Relaxed surfaces of Ta5S2 (I4/mmm)

Miller indices refer to the conventional cell with roughly a = 3.3 Å, c = 21.7 Å. A slab's termination, or an adsorbate's site, needn't be the most stable one. Unless it was free, the lattice is the bulk crystal's, which may come from another functional.

A (001) slab (2 S and 5 Ta atoms), relaxed in r2SCAN:
7
Lattice="3.3047 0 0 0 3.3047 0 0 0 23.5589" pbc="T T F"
S 0 0 7.443
Ta 1.652 1.652 8.473
Ta 0 0 10.158
Ta 1.652 1.652 11.779
Ta 0 0 13.401
Ta 1.652 1.652 15.086
S 0 0 16.116

A (112) slab (10 S and 25 Ta atoms), relaxed in r2SCAN:
35
Lattice="4.6735 0 0 0 11.3676 0 0 0 25.8274" pbc="T T F"
S 0 7.138 7.224
Ta 2.337 7.841 7.847
Ta 0 9.482 8.088
Ta 2.337 10.911 8.534
Ta 0 1.03 8.745
S 0 3.511 8.951
Ta 2.337 2.644 9.222
S 2.337 6.118 9.637
Ta 0 7.113 9.884
Ta 2.337 8.805 10.332
Ta 0 10.417 10.737
Ta 2.337 0.676 11.055
Ta 0 2.42 11.386
S 2.337 3.36 11.584
S 0 5.6 11.92
Ta 2.337 6.547 12.155
Ta 0 8.269 12.544
Ta 2.337 9.927 12.914
Ta 0 0.216 13.283
Ta 2.337 1.938 13.673
S 0 2.885 13.908
S 2.337 5.126 14.244
Ta 0 6.066 14.441
Ta 2.337 7.809 14.772
Ta 0 9.436 15.09
Ta 2.337 11.048 15.495
Ta 0 1.372 15.944
S 2.337 2.368 16.19
Ta 2.337 5.842 16.605
S 0 4.974 16.877
Ta 0 7.456 17.083
Ta 2.337 8.942 17.293
Ta 0 10.371 17.739
Ta 2.337 0.644 17.981
S 0 1.348 18.603

A (116) slab (12 S and 30 Ta atoms), relaxed in r2SCAN:
42
Lattice="4.6735 0 0 0 13.1494 0 0 0 29.4013" pbc="T T F"
S 0 6.427 7.441
Ta 2.337 6.871 8.256
Ta 0 8.307 9.086
S 2.337 4.633 9.355
Ta 0 5.497 9.935
Ta 2.337 9.485 10.006
Ta 0 10.772 10.758
Ta 2.337 6.881 10.933
S 0 3.333 11.253
Ta 2.337 12.124 11.792
S 0 12.998 11.824
Ta 2.337 4.147 11.856
Ta 0 8.211 11.886
Ta 0 5.561 12.818
Ta 2.337 9.599 12.765
S 2.337 1.983 13.179
Ta 0 11.106 13.705
Ta 0 2.816 13.752
Ta 2.337 6.919 13.778
S 2.337 11.906 14.264
Ta 2.337 4.251 14.728
Ta 0 8.344 14.673
S 0 0.689 15.137
Ta 0 5.676 15.624
Ta 2.337 9.779 15.649
Ta 2.337 1.489 15.696
S 0 10.612 16.223
Ta 0 2.996 16.637
Ta 2.337 7.034 16.583
Ta 2.337 4.384 17.515
Ta 0 8.448 17.545
Ta 0 0.471 17.609
S 2.337 12.747 17.577
S 2.337 9.262 18.148
Ta 0 5.714 18.468
Ta 2.337 1.823 18.643
Ta 0 3.11 19.396
Ta 2.337 7.098 19.466
S 0 7.962 20.046
Ta 2.337 4.288 20.316
Ta 0 5.724 21.145
S 2.337 6.168 21.96

A (116) slab (18 S and 45 Ta atoms), relaxed in r2SCAN:
63
Lattice="4.6735 0 0 0 13.1494 0 0 0 35.3322" pbc="T T F"
S 0 6.323 7.446
Ta 2.337 6.774 8.259
Ta 0 8.236 9.052
S 2.337 4.559 9.397
Ta 0 5.431 9.951
Ta 2.337 9.421 9.958
Ta 0 10.733 10.684
Ta 2.337 6.835 10.935
S 0 3.313 11.338
Ta 2.337 12.098 11.677
S 0 12.992 11.72
Ta 2.337 4.148 11.899
Ta 0 8.182 11.865
Ta 2.337 9.587 12.71
Ta 0 5.562 12.865
S 2.337 2.049 13.312
Ta 0 11.106 13.593
Ta 2.337 6.924 13.783
Ta 0 2.897 13.866
S 2.337 11.921 14.133
Ta 0 8.335 14.65
Ta 2.337 4.308 14.828
S 0 0.799 15.3
Ta 2.337 9.827 15.552
Ta 0 5.685 15.706
Ta 2.337 1.627 15.858
S 0 10.636 16.068
Ta 2.337 7.06 16.591
Ta 0 3.064 16.793
S 2.337 12.671 17.301
Ta 0 8.525 17.504
Ta 2.337 4.429 17.666
Ta 0 0.332 17.828
S 2.337 9.336 18.031
Ta 0 5.794 18.539
Ta 2.337 1.797 18.741
S 0 11.371 19.264
Ta 2.337 7.231 19.474
Ta 0 3.173 19.627
Ta 2.337 12.18 19.78
S 0 8.059 20.032
Ta 2.337 4.549 20.505
Ta 0 0.522 20.682
S 2.337 10.086 21.2
Ta 2.337 1.934 21.549
Ta 0 5.96 21.466
Ta 0 10.901 21.739
S 2.337 6.808 22.02
Ta 0 3.296 22.467
Ta 2.337 12.42 22.622
Ta 2.337 4.71 23.434
Ta 0 0.676 23.467
S 0 9.015 23.612
Ta 2.337 9.909 23.655
S 0 5.545 23.994
Ta 2.337 2.023 24.398
Ta 0 11.274 24.648
Ta 0 3.426 25.381
Ta 2.337 12.586 25.374
S 2.337 4.299 25.935
Ta 0 0.621 26.28
Ta 2.337 2.083 27.073
S 0 2.535 27.886

A (110) slab (10 S and 25 Ta atoms), relaxed in r2SCAN:
35
Lattice="4.6735 0 0 -2.3368 11.1248 0 0 0 24.2471" pbc="T T F"
S 2.337 3.975 7.176
S 0 7.15 7.176
Ta 2.337 1.502 7.528
Ta 0 9.622 7.528
Ta 0 0 7.643
Ta 0 3.162 7.632
Ta 2.337 7.963 7.632
Ta 2.337 3.431 9.783
S 0 4.425 9.759
S 2.337 6.699 9.759
Ta 0 7.694 9.783
Ta 2.337 0 9.896
Ta 0 1.66 9.854
Ta 2.337 9.465 9.854
Ta 0 0 12.124
Ta 2.337 1.695 12.124
Ta 0 3.468 12.124
S 2.337 4.412 12.124
S 0 6.713 12.124
Ta 2.337 7.657 12.124
Ta 0 9.43 12.124
Ta 2.337 0 14.351
Ta 0 1.66 14.393
Ta 2.337 9.465 14.393
Ta 2.337 3.431 14.464
S 0 4.425 14.489
S 2.337 6.699 14.489
Ta 0 7.694 14.464
Ta 0 0 16.604
Ta 0 3.162 16.615
Ta 2.337 7.963 16.615
Ta 2.337 1.502 16.719
Ta 0 9.622 16.719
S 2.337 3.975 17.071
S 0 7.15 17.071

A (114) slab (10 S and 25 Ta atoms), relaxed in r2SCAN:
35
Lattice="4.6735 0 0 2.3368 12.0666 0 0 0 26.8712" pbc="T T F"
S 4.674 6.879 7.318
Ta 2.337 7.458 8.057
Ta 4.674 9.014 8.611
Ta 2.337 10.317 9.343
S 2.337 5.413 9.483
Ta 4.674 6.339 9.925
Ta 4.674 11.717 9.852
S 2.337 2.023 10.556
Ta 4.674 1.145 10.661
Ta 2.337 7.887 10.68
Ta 4.674 9.377 11.403
S 4.674 4.411 11.582
Ta 2.337 5.312 12.023
Ta 2.337 10.902 12.042
Ta 2.337 0.478 12.722
Ta 4.674 6.902 12.742
S 4.674 1.375 13.14
Ta 2.337 8.446 13.436
S 2.337 3.451 13.732
Ta 4.674 4.348 14.15
Ta 4.674 9.991 14.13
Ta 2.337 5.99 14.829
Ta 2.337 11.581 14.849
S 2.337 0.415 15.289
Ta 4.674 7.516 15.468
Ta 2.337 3.682 16.21
Ta 2.337 9.006 16.192
S 4.674 2.803 16.315
Ta 4.674 10.553 16.946
Ta 4.674 5.176 17.019
S 2.337 11.479 17.388
Ta 2.337 6.576 17.528
Ta 4.674 7.879 18.26
Ta 2.337 9.435 18.814
S 4.674 10.014 19.554

A (312) slab (22 S and 55 Ta atoms), relaxed in r2SCAN:
77
Lattice="10.4503 0 0 2.0901 11.1738 0 0 0 26.1144" pbc="T T F"
S 2.337 3.845 7.284
Ta 1.856 1.553 7.843
Ta 7.227 2.951 7.806
Ta 7.178 0.083 7.987
S 4.42 7.43 8.037
Ta 3.956 9.793 8.139
S 9.342 4.23 8.36
Ta 9.321 8.397 8.371
Ta 9.454 1.667 8.723
Ta 4.26 3.233 8.672
Ta 4.155 0.17 8.853
Ta 11.551 9.856 9.014
S 11.449 7.274 9.138
Ta 6.352 8.294 9.282
Ta 1.024 3.579 9.496
S 6.23 4.525 9.493
Ta 6.28 1.827 9.91
Ta 1.024 0.293 10.082
Ta 3.12 8.119 10.153
Ta 8.373 9.927 10.211
S 8.321 7.191 10.325
S 3.123 4.701 10.487
Ta 8.345 3.762 10.664
Ta 3.135 2.006 10.821
Ta 8.392 0.39 11.043
Ta 5.226 9.936 11.143
Ta 10.446 8.171 11.314
S 5.215 7.243 11.367
S 10.464 4.843 11.524
Ta 5.223 3.886 11.716
Ta 10.456 2.156 11.847
Ta 5.203 0.492 12.087
Ta 2.096 9.987 12.176
S 2.111 7.306 12.391
Ta 7.32 8.263 12.386
S 7.308 4.963 12.632
Ta 2.089 3.976 12.716
Ta 7.312 2.234 12.899
Ta 2.09 0.586 13.057
Ta 9.408 10.112 13.216
Ta 4.181 8.371 13.398
S 9.412 7.383 13.482
Ta 9.4 4.084 13.728
S 4.159 5.04 13.723
Ta 4.174 2.359 13.939
Ta 9.427 0.681 14.027
Ta 6.265 10.191 14.267
Ta 11.498 8.461 14.398
S 6.257 7.503 14.59
S 1.055 5.104 14.747
Ta 6.275 4.176 14.801
Ta 1.045 2.411 14.971
Ta 6.238 0.783 15.071
Ta 3.135 10.341 15.294
Ta 8.375 8.585 15.451
S 3.147 7.645 15.628
S 8.399 5.156 15.789
Ta 8.347 2.419 15.904
Ta 3.156 0.88 16.032
Ta 3.15 4.228 15.962
Ta 10.441 10.52 16.205
S 10.491 7.821 16.621
Ta 5.246 8.767 16.618
Ta 10.368 4.053 16.832
S 5.271 5.072 16.976
Ta 5.17 2.49 17.101
Ta 10.476 1.003 17.262
Ta 2.01 9.114 17.443
Ta 7.266 10.68 17.392
Ta 7.4 3.949 17.743
S 7.379 8.116 17.754
Ta 2.315 2.553 17.976
Ta 7.453 1.09 18.127
S 1.85 4.917 18.078
Ta 9.494 9.396 18.308
Ta 4.414 10.793 18.272
S 3.934 8.502 18.83

A (103) slab (16 S and 40 Ta atoms), relaxed in r2SCAN:
56
Lattice="3.3047 0 0 0 24.3585 0 0 0 26.9743" pbc="T T F"
S 1.652 2.106 6.898
S 0 14.081 7.312
Ta 0 0.173 7.737
Ta 1.652 22.26 8.4
Ta 0 10.196 8.479
Ta 0 2.558 8.777
Ta 1.652 14.974 8.868
Ta 1.652 8.125 9.135
Ta 0 20.186 9.207
Ta 0 13.02 9.677
Ta 1.652 0.692 9.934
S 0 6.375 10.008
S 1.652 18.419 10.03
Ta 1.652 10.93 10.547
S 1.652 3.288 10.606
Ta 0 22.963 10.633
S 0 15.496 10.697
Ta 0 8.76 11.267
Ta 1.652 20.82 11.354
Ta 0 1.823 11.968
Ta 1.652 6.407 12.016
Ta 1.652 14.004 11.982
Ta 0 18.498 12.011
Ta 0 11.772 12.708
Ta 1.652 23.837 12.82
S 0 4.807 13.083
S 1.652 16.934 13.097
Ta 1.652 9.553 13.447
Ta 0 21.605 13.528
S 1.652 1.992 13.891
S 0 14.224 13.878
Ta 0 7.321 14.154
Ta 1.652 19.385 14.266
Ta 0 0.392 14.958
Ta 1.652 4.976 15.006
Ta 1.652 12.66 14.963
Ta 0 17.154 14.992
Ta 0 10.338 15.62
Ta 1.652 22.398 15.707
Ta 1.652 8.195 16.341
S 1.652 15.662 16.277
S 0 3.511 16.368
Ta 0 20.227 16.427
S 0 12.739 16.945
S 1.652 0.424 16.966
Ta 0 6.107 17.04
Ta 1.652 18.138 17.297
Ta 1.652 10.972 17.767
Ta 0 23.033 17.84
Ta 0 16.183 18.107
Ta 1.652 4.242 18.197
Ta 1.652 20.962 18.495
Ta 0 8.897 18.574
Ta 1.652 6.626 19.238
S 1.652 17.077 19.662
S 0 4.693 20.076

A (323) slab (24 S and 60 Ta atoms), relaxed in r2SCAN with the first 33 atoms held:
84
Lattice="11.9152 0 0 -5.0411 11.2095 0 0 0 26.3015" pbc="T T F"
Ta -1.375 7.107 11.089
Ta 5.958 0.879 11.242
S 8.249 6.07 11.422
Ta -1.375 10.423 11.498
S 5.958 3.566 11.574
Ta -3.666 8.757 11.754
Ta 3.666 2.528 11.908
Ta 5.958 6.995 11.998
Ta 1.375 0.766 12.152
S 3.666 5.957 12.332
Ta 5.958 10.31 12.408
S 1.375 3.454 12.484
Ta 3.666 8.644 12.664
Ta -0.917 2.416 12.818
Ta 1.375 6.882 12.908
Ta 8.707 0.654 13.062
S -0.917 5.845 13.241
Ta 1.375 10.198 13.318
S 8.707 3.341 13.394
Ta -0.917 8.532 13.573
Ta 6.416 2.304 13.727
Ta 8.707 6.77 13.817
Ta 4.125 0.542 13.971
S 6.416 5.732 14.151
Ta -3.208 10.085 14.227
S 4.125 3.229 14.303
Ta 6.416 8.42 14.483
Ta 1.833 2.191 14.637
Ta 4.125 6.658 14.727
Ta 11.457 0.429 14.881
S 1.833 5.62 15.061
Ta 4.125 9.973 15.137
S -0.458 3.116 15.213
S 2.669 6.871 7.576
Ta 4.972 7.967 7.725
Ta 5.058 10.861 8.046
Ta 2.751 9.325 8.164
Ta 9.992 2.562 8.449
Ta 7.789 1.1 8.527
S 7.694 3.622 8.522
S -1.864 6.744 8.506
Ta 0.494 7.589 8.547
Ta 0.467 10.744 8.868
Ta -1.831 9.216 9.015
Ta 5.531 2.688 9.311
Ta 3.209 0.979 9.377
Ta 7.823 7.51 9.387
S 3.168 3.49 9.472
S 5.537 6.392 9.577
Ta -4.126 10.649 9.655
Ta 5.486 9.023 10.017
Ta 0.943 2.571 10.164
Ta 3.204 7.187 10.153
Ta 10.527 0.944 10.402
S 0.914 6.136 10.511
S -1.33 3.6 10.624
Ta 3.2 10.529 10.658
Ta 0.909 8.86 10.866
Ta 8.252 2.701 10.973
Ta 1.832 8.308 15.374
Ta 9.179 2.087 15.555
Ta -0.501 6.538 15.689
Ta 6.875 0.318 15.769
Ta -0.449 9.875 15.897
S 6.882 3.001 16.13
S 9.1 5.756 16.126
Ta 6.797 6.668 16.432
Ta -2.67 8.299 16.42
Ta 4.541 1.94 16.513
Ta 2.373 0.078 16.786
Ta 6.835 9.753 16.911
S 2.227 2.618 17.122
Ta -0.076 1.648 17.198
S 4.621 5.688 17.163
Ta 2.323 6.542 17.319
Ta 4.558 8.211 17.265
Ta 4.566 11.157 17.629
Ta 2.199 9.639 17.776
Ta -0.201 8.121 17.939
Ta 7.376 1.53 18.086
S 9.669 2.417 18.147
S 0.145 5.741 18.067
Ta -0.2 11.067 18.306
S 5.205 2.129 19.013

A (325) slab (24 S and 60 Ta atoms), relaxed in r2SCAN with the first 33 atoms held:
84
Lattice="11.3676 0 0 0.4804 11.9055 0 0 0 26.771" pbc="T T F"
S 5.69 8.026 11.29
Ta 1.828 0.844 11.491
Ta 0.146 3.205 11.593
Ta 9.927 5.562 11.715
Ta 8.339 7.919 11.836
Ta 6.657 10.28 11.939
S 2.796 3.098 12.139
S 5.209 0.707 12.188
Ta 1.828 5.43 12.389
Ta 11.514 7.791 12.491
Ta 9.927 10.148 12.612
Ta 7.859 0.6 12.734
Ta 6.177 2.961 12.836
S 2.796 7.684 13.037
S 5.209 5.294 13.086
Ta 1.828 10.017 13.286
Ta 11.033 0.472 13.389
Ta 9.446 2.829 13.51
Ta 7.859 5.187 13.632
Ta 6.177 7.548 13.734
S 2.316 0.365 13.935
S 5.209 9.88 13.983
Ta 1.348 2.698 14.184
Ta 11.033 5.059 14.286
Ta 9.446 7.416 14.408
Ta 7.859 9.773 14.53
Ta 5.697 0.229 14.632
S 2.316 4.952 14.832
S 4.729 2.561 14.881
Ta 1.348 7.284 15.082
Ta 11.033 9.645 15.184
Ta 8.966 0.097 15.306
Ta 7.379 2.454 15.427
S 6.529 1.672 7.509
Ta 7.977 11.236 7.757
Ta 8.919 1.485 8.3
Ta 10.834 11.02 8.302
S 6.539 6.206 8.422
Ta 7.255 3.811 8.547
Ta 0.497 1.358 8.897
Ta 2.335 10.983 8.936
S 3.012 1.333 9.129
Ta 10.378 3.7 9.118
Ta 8.944 6.056 9.142
Ta 7.308 8.388 9.377
S 6.243 10.704 9.48
Ta 0.501 5.943 9.739
Ta 2.122 3.555 9.814
Ta 10.408 8.298 9.896
S 2.992 5.891 10.044
Ta 6.615 1.115 10.106
Ta 8.839 10.668 10.122
S 5.631 3.454 10.39
Ta 2.113 8.152 10.652
Ta 0.554 10.541 10.754
Ta 9.904 0.988 10.883
Ta 8.321 3.344 10.958
Ta 6.646 5.697 11.027
S 3.171 10.384 11.192
Ta 5.686 4.856 15.584
S 2.335 9.544 15.726
S 4.979 7.203 15.96
Ta 1.354 11.854 15.989
Ta 10.558 2.324 16.062
Ta 8.993 4.67 16.058
Ta 5.946 9.467 16.333
Ta 7.475 6.954 16.452
S 1.845 2.205 16.635
Ta 0.84 4.596 16.935
S 5.005 11.676 16.989
Ta 10.422 6.835 17.057
Ta 8.978 9.307 17.055
Ta 5.434 2.042 17.21
Ta 7.506 11.647 17.292
S 1.56 6.883 17.587
Ta 0.675 9.218 17.585
Ta 8.505 2.038 17.916
S 4.67 4.26 17.89
Ta 7.069 4.497 17.947
Ta 10.41 11.521 17.885
Ta 0.197 1.778 18.467
Ta 9.983 4.377 18.552
S 1.458 11.354 18.601
S 0.806 3.928 19.439
